Relaxed structures from a DFT study of these cases:
- BCl3 adsorbed on Si(110), with one H on each top Si atom
- the reaction Si-H* + BCl3 → Si-Cl* + BHCl2 on Si(110), with one H on each top Si atom
- the reaction Si-H* + BCl3 → Si-BCl2* + HCl on Si(110), with one H on each top Si atom

They can include metastable forms and reference structures, such as a clean host or a free molecule. Learned potentials proposed many of the starting structures, and made any amorphous part.

A slab (BCl3H24Si60), relaxed in r2SCAN+rVV10 with the first 24 atoms held:
88
Lattice="11.531 0 0 0 10.8715 0 0 0 27.5" pbc="T T F"
H 0 0.874 6
H 3.844 0.874 6
H 7.687 0.874 6
H 1.922 3.203 6
H 5.766 3.203 6
H 9.609 3.203 6
H 0 6.31 6
H 3.844 6.31 6
H 7.687 6.31 6
H 1.922 8.639 6
H 5.766 8.639 6
H 9.609 8.639 6
Si 0 0 7.214
Si 3.844 0 7.214
Si 7.687 0 7.214
Si 1.922 4.077 7.214
Si 5.766 4.077 7.214
Si 9.609 4.077 7.214
Si 0 5.436 7.214
Si 3.844 5.436 7.214
Si 7.687 5.436 7.214
Si 1.922 9.513 7.214
Si 5.766 9.513 7.214
Si 9.609 9.513 7.214
Si 0 1.359 9.129
Si 3.844 1.361 9.125
Si 7.687 1.359 9.128
Si 1.922 2.719 9.128
Si 5.766 2.719 9.129
Si 9.609 2.718 9.13
Si 0 6.795 9.128
Si 3.844 6.795 9.13
Si 7.687 6.795 9.13
Si 1.922 8.152 9.128
Si 5.766 8.153 9.13
Si 9.609 8.154 9.129
Si 1.922 4.08 11.047
Si 5.766 4.078 11.049
Si 9.609 4.078 11.049
Si 0 5.437 11.048
Si 1.922 9.512 11.046
Si 9.609 9.511 11.049
Si 0 10.87 11.049
Si 3.844 10.869 11.038
Si 7.687 10.87 11.046
Si 3.845 5.438 11.052
Si 7.687 5.438 11.051
Si 5.766 9.511 11.051
Si 0 1.358 12.969
Si 3.843 1.36 12.951
Si 7.688 1.358 12.963
Si 1.921 2.718 12.964
Si 5.766 2.717 12.967
Si 9.609 2.718 12.969
Si 0 6.795 12.969
Si 3.845 6.795 12.976
Si 7.685 6.795 12.974
Si 1.923 8.154 12.967
Si 5.765 8.16 12.979
Si 9.609 8.153 12.97
Si 1.92 4.081 14.877
Si 5.764 4.076 14.885
Si 9.608 4.084 14.881
Si 0 5.426 14.878
Si 3.843 5.422 14.886
Si 7.684 5.423 14.883
Si 1.921 9.521 14.878
Si 5.768 9.533 14.894
Si 9.611 9.521 14.88
Si 0.001 10.865 14.884
Si 3.841 10.867 14.859
Si 7.694 10.87 14.878
H 3.827 0.915 16.038
H 0.004 0.867 16.097
H 7.716 0.889 16.078
H 1.912 3.2 16.085
H 5.764 3.197 16.095
H 9.612 3.21 16.094
H 0.002 6.3 16.091
H 3.842 6.294 16.1
H 7.683 6.297 16.097
H 1.928 8.637 16.083
H 9.608 8.649 16.095
H 5.758 8.66 16.107
Cl 5.817 0.538 18.502
B 4.094 0.751 18.63
Cl 3.42 2.352 18.736
Cl 3.05 10.229 18.687

A slab (BCl3H24Si60), relaxed in r2SCAN+rVV10 with the first 24 atoms held:
88
Lattice="11.531 0 0 0 10.8715 0 0 0 27.5" pbc="T T F"
H 0 0.874 6
H 3.844 0.874 6
H 7.687 0.874 6
H 1.922 3.203 6
H 5.766 3.203 6
H 9.609 3.203 6
H 0 6.31 6
H 3.844 6.31 6
H 7.687 6.31 6
H 1.922 8.639 6
H 5.766 8.639 6
H 9.609 8.639 6
Si 0 0 7.214
Si 3.844 0 7.214
Si 7.687 0 7.214
Si 1.922 4.077 7.214
Si 5.766 4.077 7.214
Si 9.609 4.077 7.214
Si 0 5.436 7.214
Si 3.844 5.436 7.214
Si 7.687 5.436 7.214
Si 1.922 9.513 7.214
Si 5.766 9.513 7.214
Si 9.609 9.513 7.214
Si 0 1.359 9.129
Si 3.844 1.359 9.129
Si 7.688 1.359 9.129
Si 1.922 2.717 9.128
Si 5.766 2.717 9.128
Si 9.609 2.718 9.129
Si 0 6.795 9.129
Si 3.844 6.796 9.126
Si 7.687 6.795 9.129
Si 1.921 8.154 9.129
Si 5.766 8.154 9.129
Si 9.609 8.154 9.129
Si 0 0 11.049
Si 3.844 0.001 11.05
Si 7.687 0.001 11.049
Si 1.921 4.077 11.046
Si 5.766 4.076 11.047
Si 9.609 4.076 11.049
Si 0 5.436 11.048
Si 3.844 5.434 11.04
Si 7.688 5.436 11.048
Si 1.922 9.513 11.048
Si 5.765 9.513 11.048
Si 9.609 9.513 11.049
Si 0 1.359 12.969
Si 3.844 1.36 12.971
Si 7.687 1.359 12.97
Si 1.921 2.719 12.966
Si 5.766 2.72 12.969
Si 9.609 2.719 12.971
Si 0 6.795 12.968
Si 3.844 6.793 12.957
Si 7.687 6.795 12.968
Si 1.922 8.153 12.967
Si 5.765 8.153 12.967
Si 9.609 8.154 12.968
Si 1.917 4.084 14.879
Si 5.77 4.086 14.883
Si 9.609 4.087 14.882
Si 0 5.431 14.882
Si 3.843 5.421 14.862
Si 7.689 5.432 14.882
Si 1.923 9.518 14.879
Si 5.764 9.518 14.88
Si 9.609 9.521 14.88
Si 0.001 10.862 14.879
Si 3.844 10.863 14.882
Si 7.686 10.861 14.88
H 3.839 6.329 16.05
H 0.003 0.863 16.093
H 3.844 0.866 16.095
H 7.685 0.863 16.094
H 1.916 3.201 16.085
H 5.77 3.207 16.091
H 9.609 3.213 16.095
H 0.003 6.306 16.094
H 7.691 6.309 16.092
H 1.924 8.641 16.09
H 5.762 8.64 16.091
H 9.61 8.646 16.092
Cl 3.794 4.123 18.57
B 3.892 5.859 18.656
Cl 5.449 6.639 18.683
Cl 2.435 6.807 18.749

A slab (BCl3H24Si60), relaxed in r2SCAN+rVV10 with the first 24 atoms held:
88
Lattice="11.531 0 0 0 10.8715 0 0 0 27.5" pbc="T T F"
H 0 0.874 6
H 3.844 0.874 6
H 7.687 0.874 6
H 1.922 3.203 6
H 5.766 3.203 6
H 9.609 3.203 6
H 0 6.31 6
H 3.844 6.31 6
H 7.687 6.31 6
H 1.922 8.639 6
H 5.766 8.639 6
H 9.609 8.639 6
Si 0 0 7.214
Si 3.844 0 7.214
Si 7.687 0 7.214
Si 1.922 4.077 7.214
Si 5.766 4.077 7.214
Si 9.609 4.077 7.214
Si 0 5.436 7.214
Si 3.844 5.436 7.214
Si 7.687 5.436 7.214
Si 1.922 9.513 7.214
Si 5.766 9.513 7.214
Si 9.609 9.513 7.214
Si 0 1.36 9.128
Si 3.844 1.361 9.126
Si 7.688 1.359 9.129
Si 1.922 2.719 9.129
Si 5.766 2.718 9.129
Si 9.609 2.718 9.129
Si 0 6.795 9.129
Si 3.843 6.795 9.129
Si 7.688 6.795 9.129
Si 1.921 8.153 9.129
Si 5.766 8.152 9.127
Si 9.609 8.153 9.129
Si 0 -0.001 11.046
Si 7.688 0 11.049
Si 1.922 4.078 11.049
Si 5.765 4.078 11.048
Si 9.609 4.078 11.049
Si 0 5.437 11.05
Si 7.687 5.436 11.048
Si 1.921 9.512 11.049
Si 5.766 9.512 11.045
Si 9.609 9.511 11.049
Si 3.844 10.869 11.04
Si 3.843 5.438 11.05
Si -0.001 1.359 12.963
Si 3.844 1.358 12.955
Si 7.687 1.358 12.969
Si 1.922 2.717 12.967
Si 5.765 2.718 12.966
Si 9.609 2.718 12.968
Si 0.001 6.795 12.972
Si 3.842 6.796 12.972
Si 7.687 6.794 12.968
Si 1.921 8.159 12.976
Si 5.766 8.154 12.964
Si 9.609 8.153 12.969
Si 1.924 4.08 14.881
Si 5.765 4.082 14.878
Si 9.609 4.084 14.879
Si 0.002 5.424 14.881
Si 3.844 5.425 14.882
Si 7.686 5.426 14.879
Si 1.918 9.53 14.889
Si 5.769 9.518 14.876
Si 9.608 9.522 14.879
Si 3.848 10.86 14.862
Si 7.687 10.865 14.882
Si 11.525 10.87 14.877
H 3.861 0.899 16.047
H 7.683 0.866 16.095
H 11.509 0.885 16.079
H 1.927 3.202 16.092
H 5.766 3.204 16.088
H 9.607 3.209 16.092
H 0.002 6.297 16.095
H 3.844 6.298 16.096
H 7.684 6.299 16.092
H 5.771 8.632 16.079
H 9.611 8.649 16.093
H 1.922 8.657 16.103
Cl 1.913 0.893 18.544
B 3.608 0.512 18.646
Cl 4.128 9.722 18.599
Cl 4.781 1.785 18.829

A slab (BCl3H24Si60), relaxed in r2SCAN+rVV10 with the first 24 atoms held:
88
Lattice="11.531 0 0 0 10.8715 0 0 0 27.5" pbc="T T F"
H 0 0.874 6
H 3.844 0.874 6
H 7.687 0.874 6
H 1.922 3.203 6
H 5.766 3.203 6
H 9.609 3.203 6
H 0 6.31 6
H 3.844 6.31 6
H 7.687 6.31 6
H 1.922 8.639 6
H 5.766 8.639 6
H 9.609 8.639 6
Si 0 0 7.214
Si 3.844 0 7.214
Si 7.687 0 7.214
Si 1.922 4.077 7.214
Si 5.766 4.077 7.214
Si 9.609 4.077 7.214
Si 0 5.436 7.214
Si 3.844 5.436 7.214
Si 7.687 5.436 7.214
Si 1.922 9.513 7.214
Si 5.766 9.513 7.214
Si 9.609 9.513 7.214
Si 0 1.36 9.129
Si 3.845 1.359 9.128
Si 7.689 1.358 9.128
Si 1.922 2.72 9.129
Si 5.766 2.716 9.126
Si 9.61 2.718 9.13
Si 0.001 6.794 9.129
Si 3.842 6.794 9.13
Si 7.687 6.795 9.13
Si 1.921 8.153 9.129
Si 5.766 8.153 9.129
Si 9.611 8.154 9.129
Si 5.765 4.078 11.043
Si 9.609 4.079 11.05
Si 9.611 9.509 11.05
Si 3.844 10.868 11.046
Si 7.69 10.869 11.046
Si 1.923 4.078 11.052
Si 0.001 5.436 11.051
Si 3.844 5.439 11.053
Si 7.687 5.438 11.051
Si 1.922 9.51 11.05
Si 5.767 9.51 11.05
Si 0.001 10.87 11.05
Si 0 1.358 12.971
Si 3.846 1.357 12.965
Si 7.689 1.357 12.962
Si 1.924 2.718 12.971
Si 5.767 2.715 12.955
Si 9.61 2.718 12.97
Si 0.001 6.793 12.975
Si 3.846 6.795 12.977
Si 7.686 6.793 12.976
Si 1.923 8.153 12.975
Si 5.766 8.158 12.978
Si 9.61 8.152 12.974
Si 3.843 0 14.882
Si 7.69 0 14.88
Si 1.924 4.081 14.886
Si 5.766 4.078 14.866
Si 9.61 4.08 14.885
Si 0.001 5.424 14.886
Si 3.847 5.422 14.888
Si 7.687 5.421 14.886
Si 1.924 9.523 14.884
Si 5.766 9.531 14.891
Si 9.609 9.523 14.884
Si 0.001 10.864 14.884
H -0.001 0.869 16.096
H 3.826 0.89 16.082
H 7.702 0.889 16.081
H 1.923 3.203 16.097
H 5.767 3.181 16.06
H 9.611 3.204 16.097
H 0 6.299 16.099
H 3.855 6.29 16.105
H 7.679 6.292 16.102
H 1.93 8.652 16.099
H 5.768 8.653 16.101
H 9.606 8.653 16.1
Cl 5.765 0.068 18.547
B 5.769 1.806 18.646
Cl 4.259 2.67 18.695
Cl 7.278 2.672 18.708

A slab (BCl3H24Si60), relaxed in r2SCAN+rVV10 with the first 24 atoms held:
88
Lattice="11.531 0 0 0 10.8715 0 0 0 27.5" pbc="T T F"
H 0 0.874 6
H 3.844 0.874 6
H 7.687 0.874 6
H 1.922 3.203 6
H 5.766 3.203 6
H 9.609 3.203 6
H 0 6.31 6
H 3.844 6.31 6
H 7.687 6.31 6
H 1.922 8.639 6
H 5.766 8.639 6
H 9.609 8.639 6
Si 0 0 7.214
Si 3.844 0 7.214
Si 7.687 0 7.214
Si 1.922 4.077 7.214
Si 5.766 4.077 7.214
Si 9.609 4.077 7.214
Si 0 5.436 7.214
Si 3.844 5.436 7.214
Si 7.687 5.436 7.214
Si 1.922 9.513 7.214
Si 5.766 9.513 7.214
Si 9.609 9.513 7.214
Si 0 1.359 9.129
Si 3.844 1.359 9.129
Si 7.687 1.359 9.13
Si 1.922 2.716 9.124
Si 5.766 2.718 9.129
Si 9.609 2.718 9.13
Si -0.001 6.796 9.128
Si 3.844 6.796 9.129
Si 7.687 6.795 9.129
Si 1.922 8.154 9.13
Si 5.766 8.154 9.129
Si 9.608 8.154 9.129
Si 7.687 -0.001 11.05
Si 1.922 4.08 11.037
Si 5.766 4.078 11.048
Si 9.609 4.079 11.049
Si 0 5.438 11.048
Si 3.844 5.438 11.048
Si 7.687 5.437 11.049
Si 5.766 9.511 11.05
Si 9.609 9.511 11.049
Si -0.001 10.869 11.046
Si 3.844 10.869 11.047
Si 1.922 9.511 11.051
Si 1.922 2.716 12.947
Si -0.001 1.36 12.962
Si 3.845 1.36 12.963
Si 7.687 1.36 12.969
Si 5.766 2.72 12.967
Si 9.609 2.72 12.968
Si 0.002 6.793 12.972
Si 3.843 6.792 12.973
Si 7.688 6.794 12.972
Si 1.922 8.156 12.976
Si 5.765 8.153 12.971
Si 9.61 8.153 12.971
Si 3.846 0 14.879
Si 11.53 0 14.877
Si 1.921 4.08 14.854
Si 5.767 4.08 14.883
Si 9.609 4.081 14.884
Si 0 5.423 14.884
Si 3.843 5.421 14.885
Si 7.688 5.425 14.882
Si 1.922 9.531 14.886
Si 5.765 9.524 14.88
Si 9.611 9.524 14.878
Si 7.688 10.864 14.88
H 1.92 3.156 16.03
H 3.855 0.882 16.086
H 7.69 0.867 16.093
H 11.52 0.882 16.085
H 5.77 3.201 16.092
H 9.607 3.204 16.095
H 0.012 6.3 16.094
H 3.831 6.298 16.094
H 7.687 6.299 16.096
H 1.921 8.661 16.102
H 5.763 8.651 16.094
H 9.614 8.652 16.093
Cl 1.906 1.393 18.631
B 1.969 3.132 18.616
Cl 3.508 3.948 18.607
Cl 0.493 4.056 18.658

A slab (BCl3H24Si60), relaxed in r2SCAN+rVV10 with the first 24 atoms held:
88
Lattice="11.531 0 0 0 10.8715 0 0 0 27.5" pbc="T T F"
H 0 0.874 6
H 3.844 0.874 6
H 7.687 0.874 6
H 1.922 3.203 6
H 5.766 3.203 6
H 9.609 3.203 6
H 0 6.31 6
H 3.844 6.31 6
H 7.687 6.31 6
H 1.922 8.639 6
H 5.766 8.639 6
H 9.609 8.639 6
Si 0 0 7.214
Si 3.844 0 7.214
Si 7.687 0 7.214
Si 1.922 4.077 7.214
Si 5.766 4.077 7.214
Si 9.609 4.077 7.214
Si 0 5.436 7.214
Si 3.844 5.436 7.214
Si 7.687 5.436 7.214
Si 1.922 9.513 7.214
Si 5.766 9.513 7.214
Si 9.609 9.513 7.214
Si -0.001 1.359 9.129
Si 3.844 1.359 9.129
Si 7.688 1.359 9.129
Si 1.921 2.717 9.128
Si 5.766 2.717 9.128
Si 9.609 2.718 9.129
Si 0 6.795 9.129
Si 3.844 6.797 9.126
Si 7.688 6.795 9.129
Si 1.921 8.154 9.129
Si 5.766 8.154 9.129
Si 9.609 8.154 9.129
Si 0 0.001 11.05
Si 3.844 0.001 11.049
Si 7.688 0.001 11.049
Si 1.921 4.077 11.046
Si 5.766 4.077 11.046
Si 9.609 4.076 11.05
Si -0.001 5.436 11.049
Si 3.843 5.434 11.04
Si 7.688 5.436 11.049
Si 1.921 9.514 11.049
Si 5.766 9.514 11.049
Si 9.609 9.513 11.049
Si 0.001 1.36 12.97
Si 3.844 1.36 12.969
Si 7.687 1.36 12.97
Si 1.922 2.721 12.967
Si 5.765 2.72 12.967
Si 9.609 2.719 12.972
Si 0 6.794 12.97
Si 3.844 6.794 12.955
Si 7.687 6.794 12.97
Si 1.922 8.153 12.968
Si 5.765 8.153 12.968
Si 9.609 8.154 12.97
Si 1.921 4.087 14.879
Si 5.766 4.086 14.879
Si 9.609 4.086 14.884
Si 0 5.429 14.884
Si 3.844 5.43 14.865
Si 7.687 5.429 14.884
Si 1.923 9.519 14.88
Si 5.764 9.519 14.881
Si 9.609 9.523 14.881
Si 0.002 10.863 14.881
Si 3.844 10.863 14.879
Si 7.685 10.863 14.881
H 0.004 0.865 16.095
H 3.843 0.868 16.09
H 7.683 0.865 16.094
H 1.924 3.204 16.085
H 5.763 3.203 16.085
H 9.609 3.211 16.097
H 0.001 6.306 16.095
H 3.845 6.332 16.056
H 7.685 6.305 16.095
H 1.925 8.644 16.093
H 5.763 8.644 16.094
H 9.609 8.648 16.094
Cl 3.834 2.788 18.621
B 3.842 4.527 18.651
Cl 2.338 5.404 18.667
Cl 5.354 5.389 18.669

A slab (ClH23Si60), relaxed in r2SCAN+rVV10 with the first 24 atoms held:
84
Lattice="11.531 0 0 0 10.8715 0 0 0 27.5" pbc="T T F"
H 0 0.874 6
H 3.844 0.874 6
H 7.687 0.874 6
H 1.922 3.203 6
H 5.766 3.203 6
H 9.609 3.203 6
H 0 6.309 6
H 3.844 6.309 6
H 7.687 6.309 6
H 1.922 8.639 6
H 5.766 8.639 6
H 9.609 8.639 6
Si 0 0 7.214
Si 3.844 0 7.214
Si 7.687 0 7.214
Si 1.922 4.077 7.214
Si 5.766 4.077 7.214
Si 9.609 4.077 7.214
Si 0 5.436 7.214
Si 3.844 5.436 7.214
Si 7.687 5.436 7.214
Si 1.922 9.513 7.214
Si 5.766 9.513 7.214
Si 9.609 9.513 7.214
Si -0.001 1.359 9.127
Si 3.844 1.359 9.128
Si 7.688 1.359 9.127
Si 1.921 2.718 9.128
Si 5.766 2.718 9.127
Si 9.609 2.719 9.13
Si 0 6.794 9.13
Si 3.843 6.797 9.126
Si 7.687 6.794 9.13
Si 1.92 8.153 9.127
Si 5.767 8.153 9.127
Si 9.609 8.153 9.13
Si 1.923 4.082 11.043
Si 5.763 4.082 11.043
Si 9.609 4.082 11.048
Si 3.843 5.441 11.046
Si 1.92 9.508 11.048
Si 5.767 9.508 11.048
Si -0.001 10.869 11.045
Si 3.843 10.863 11.042
Si 7.688 10.869 11.044
Si 0 5.44 11.054
Si 7.687 5.44 11.054
Si 9.609 9.51 11.052
Si 3.844 1.347 12.959
Si 0.001 1.37 12.952
Si 7.686 1.37 12.951
Si 1.93 2.713 12.953
Si 5.757 2.714 12.952
Si 9.609 2.727 12.969
Si 0.004 6.789 12.985
Si 3.843 6.794 12.971
Si 7.683 6.789 12.985
Si 9.609 8.146 12.978
Si 1.921 8.154 12.972
Si 5.766 8.154 12.972
Si 9.609 9.573 14.85
Si 0.013 0.016 14.868
Si 7.674 0.016 14.867
Si 1.928 4.064 14.867
Si 5.759 4.064 14.867
Si 9.609 4.083 14.89
Si 0.013 5.409 14.889
Si 3.843 5.415 14.874
Si 7.674 5.408 14.889
Si 1.92 9.522 14.882
Si 5.768 9.523 14.883
Si 3.844 10.863 14.879
H 3.843 0.873 16.087
H 7.696 0.881 16.085
H 11.523 0.881 16.086
H 1.936 3.185 16.076
H 5.751 3.184 16.075
H 9.609 3.195 16.092
H 0.057 6.262 16.11
H 3.844 6.282 16.092
H 7.629 6.261 16.111
H 1.909 8.654 16.098
H 5.779 8.654 16.098
Cl 9.608 8.447 16.613

A slab (BCl2H23Si60), relaxed in r2SCAN+rVV10 with the first 24 atoms held:
86
Lattice="11.531 0 0 0 10.8715 0 0 0 27.5" pbc="T T F"
H 0 0.874 6
H 3.844 0.874 6
H 7.687 0.874 6
H 1.922 3.203 6
H 5.766 3.203 6
H 9.609 3.203 6
H 0 6.31 6
H 3.844 6.31 6
H 7.687 6.31 6
H 1.922 8.639 6
H 5.766 8.639 6
H 9.609 8.639 6
Si 0 0 7.214
Si 3.844 0 7.214
Si 7.687 0 7.214
Si 1.922 4.077 7.214
Si 5.766 4.077 7.214
Si 9.609 4.077 7.214
Si 0 5.436 7.214
Si 3.844 5.436 7.214
Si 7.687 5.436 7.214
Si 1.922 9.513 7.214
Si 5.766 9.513 7.214
Si 9.609 9.513 7.214
Si 0.002 1.36 9.126
Si 3.844 1.355 9.145
Si 7.685 1.36 9.127
Si 1.924 2.716 9.126
Si 5.764 2.716 9.126
Si 9.609 2.714 9.125
Si 0.002 6.796 9.128
Si 3.844 6.794 9.13
Si 7.685 6.796 9.128
Si 1.925 8.156 9.127
Si 5.762 8.156 9.128
Si 9.609 8.153 9.127
Si 0.004 0.005 11.047
Si 7.684 0.005 11.047
Si 1.924 4.069 11.046
Si 5.763 4.069 11.046
Si 9.609 4.069 11.043
Si 3.844 5.427 11.045
Si 7.688 5.427 11.04
Si 11.529 5.427 11.04
Si 1.927 9.519 11.043
Si 5.76 9.519 11.044
Si 9.609 9.526 11.036
Si 3.844 0.014 11.093
Si 7.699 6.805 12.942
Si 11.519 6.804 12.942
Si 1.922 8.135 12.938
Si 5.765 8.137 12.94
Si 9.609 8.173 12.949
Si 0.001 1.359 12.971
Si 3.844 1.367 13.049
Si 7.686 1.358 12.971
Si 1.918 2.723 12.977
Si 5.77 2.724 12.977
Si 9.609 2.718 12.97
Si 3.844 6.775 12.97
Si 1.891 4.112 14.868
Si 5.798 4.113 14.867
Si 9.609 4.101 14.869
Si 3.844 5.416 14.896
Si 7.704 5.463 14.857
Si 11.516 5.461 14.858
Si 1.911 9.472 14.855
Si 5.775 9.474 14.858
Si 9.609 9.521 14.874
Si 0.011 10.85 14.873
Si 7.676 10.85 14.873
Si 3.842 10.816 14.956
H 0.036 0.842 16.094
H 7.653 0.843 16.094
H 1.8 3.238 16.07
H 5.891 3.24 16.069
H 9.608 3.24 16.091
H 3.844 6.304 16.099
H 7.708 6.336 16.07
H 11.511 6.336 16.07
H 1.879 8.582 16.053
H 5.806 8.584 16.057
H 9.609 8.636 16.078
B 3.84 0.523 16.897
Cl 3.854 2.13 17.572
Cl 3.824 10.065 18.049

A slab (BCl2H23Si60), relaxed in r2SCAN+rVV10 with the first 24 atoms held:
86
Lattice="11.531 0 0 0 10.8715 0 0 0 27.5" pbc="T T F"
H 0 0.874 6
H 3.844 0.874 6
H 7.687 0.874 6
H 1.922 3.203 6
H 5.766 3.203 6
H 9.609 3.203 6
H 0 6.31 6
H 3.844 6.31 6
H 7.687 6.31 6
H 1.922 8.639 6
H 5.766 8.639 6
H 9.609 8.639 6
Si 0 0 7.214
Si 3.844 0 7.214
Si 7.687 0 7.214
Si 1.922 4.077 7.214
Si 5.766 4.077 7.214
Si 9.609 4.077 7.214
Si 0 5.436 7.214
Si 3.844 5.436 7.214
Si 7.687 5.436 7.214
Si 1.922 9.513 7.214
Si 5.766 9.513 7.214
Si 9.609 9.513 7.214
Si 0.001 1.362 9.124
Si 3.844 1.354 9.145
Si 7.686 1.361 9.124
Si 1.925 2.716 9.128
Si 5.762 2.716 9.128
Si 9.609 2.716 9.126
Si 0.003 6.796 9.128
Si 3.844 6.795 9.128
Si 7.684 6.795 9.128
Si 1.925 8.157 9.129
Si 5.762 8.157 9.129
Si 9.609 8.151 9.125
Si 0 0.004 11.04
Si 7.687 0.004 11.04
Si 1.927 4.07 11.049
Si 5.76 4.07 11.049
Si 9.609 4.076 11.042
Si 0.004 5.427 11.041
Si 3.844 5.436 11.047
Si 7.683 5.427 11.042
Si 1.922 9.518 11.048
Si 5.765 9.518 11.048
Si 9.609 9.517 11.037
Si 3.844 0.007 11.088
Si 9.609 8.143 12.94
Si 3.843 1.368 13.033
Si 7.69 1.36 12.959
Si 11.527 1.36 12.958
Si 1.917 2.722 12.98
Si 5.77 2.722 12.98
Si 9.609 2.722 12.963
Si 3.844 6.805 12.96
Si 7.689 6.791 12.953
Si 11.529 6.791 12.953
Si 1.915 8.153 12.959
Si 5.773 8.153 12.959
Si 9.609 9.498 14.847
Si 1.916 4.112 14.873
Si 5.77 4.111 14.874
Si 9.609 4.089 14.875
Si 3.843 5.446 14.871
Si 7.696 5.442 14.873
Si 11.522 5.442 14.873
Si 1.906 9.513 14.872
Si 5.781 9.513 14.872
Si 7.705 10.857 14.858
Si 11.513 10.857 14.858
Si 3.844 10.84 14.957
H 7.766 0.867 16.059
H 11.453 0.867 16.059
H 1.915 3.247 16.089
H 5.771 3.247 16.09
H 9.609 3.218 16.09
H 3.843 6.32 16.084
H 7.701 6.322 16.082
H 11.516 6.322 16.081
H 1.887 8.634 16.081
H 5.801 8.633 16.08
H 9.609 8.631 16.065
B 3.845 0.704 16.85
Cl 2.358 0.916 17.75
Cl 5.332 0.907 17.751
